Relaxed crystal structures

Mn3CH (C2), relaxed in r2SCAN:
{"group": "C2", "cell": {"a": 4.841, "b": 8.54, "c": 4.563, "beta": 91.45}, "sites": [["Mn", "4c", 0.1713, 0, 0.2457], ["Mn", "4c", 0.1773, 0.6659, 0.2612], ["Mn", "4c", 0.1786, 0.3307, 0.2559], ["C", "2a", 0, 0.1732, 0], ["C", "2b", 0, 0.4988, 0.5], ["H", "2a", 0, 0.856, 0], ["H", "2b", 0, 0.8638, 0.5]]}

Re3MnC (P63mc), relaxed in r2SCAN:
{"group": "P6_3mc", "cell": {"a": 2.809, "c": 18.676}, "sites": [["Re", "2b", "1/3", "2/3", 0.5751], ["Re", "2b", "1/3", "2/3", 0.4255], ["Re", "2b", "1/3", "2/3", 0.8124], ["Mn", "2b", "1/3", "2/3", 0.1929], ["C", "2b", "1/3", "2/3", 0.0027]]}

Mn3RuC (P-4m2), relaxed in r2SCAN:
{"group": "P-4m2", "cell": {"a": 3.879, "c": 3.956}, "sites": [["Mn", "1a", 0, 0, 0], ["Mn", "2g", 0, 0.5, 0.4641], ["Ru", "1b", 0.5, 0.5, 0], ["C", "1d", 0, 0, 0.5]]}

Tc3MnC (Pm-3m), relaxed in r2SCAN:
{"group": "Pm-3m", "cell": {"a": 4.043}, "sites": [["Tc", "3c", 0, 0.5, 0.5], ["Mn", "1a", 0, 0, 0], ["C", "1b", 0.5, 0.5, 0.5]]}

Nb3MnC (Cmcm), relaxed in PBEsol:
{"group": "Cmcm", "cell": {"a": 3.114, "b": 10.681, "c": 8.353}, "sites": [["Nb", "4c", 0, 0.0639, 0.25], ["Nb", "8f", 0, 0.3648, 0.058], ["Mn", "4c", 0, 0.7448, 0.25], ["C", "4a", 0, 0, 0]]}

MoMn3C (P4/mmm), relaxed in r2SCAN:
{"group": "P4/mmm", "cell": {"a": 3.977, "c": 4.144}, "sites": [["Mn", "1a", 0, 0, 0], ["Mn", "2e", 0, 0.5, 0.5], ["Mo", "1c", 0.5, 0.5, 0], ["C", "1d", 0.5, 0.5, 0.5]]}

Cr3SnC (Cmcm), relaxed in r2SCAN:
{"group": "Cmcm", "cell": {"a": 3.039, "b": 10.829, "c": 8.441}, "sites": [["Cr", "4c", 0, 0.0174, 0.25], ["Cr", "8f", 0, 0.3801, 0.0351], ["Sn", "4c", 0, 0.7431, 0.25], ["C", "4a", 0, 0, 0]]}
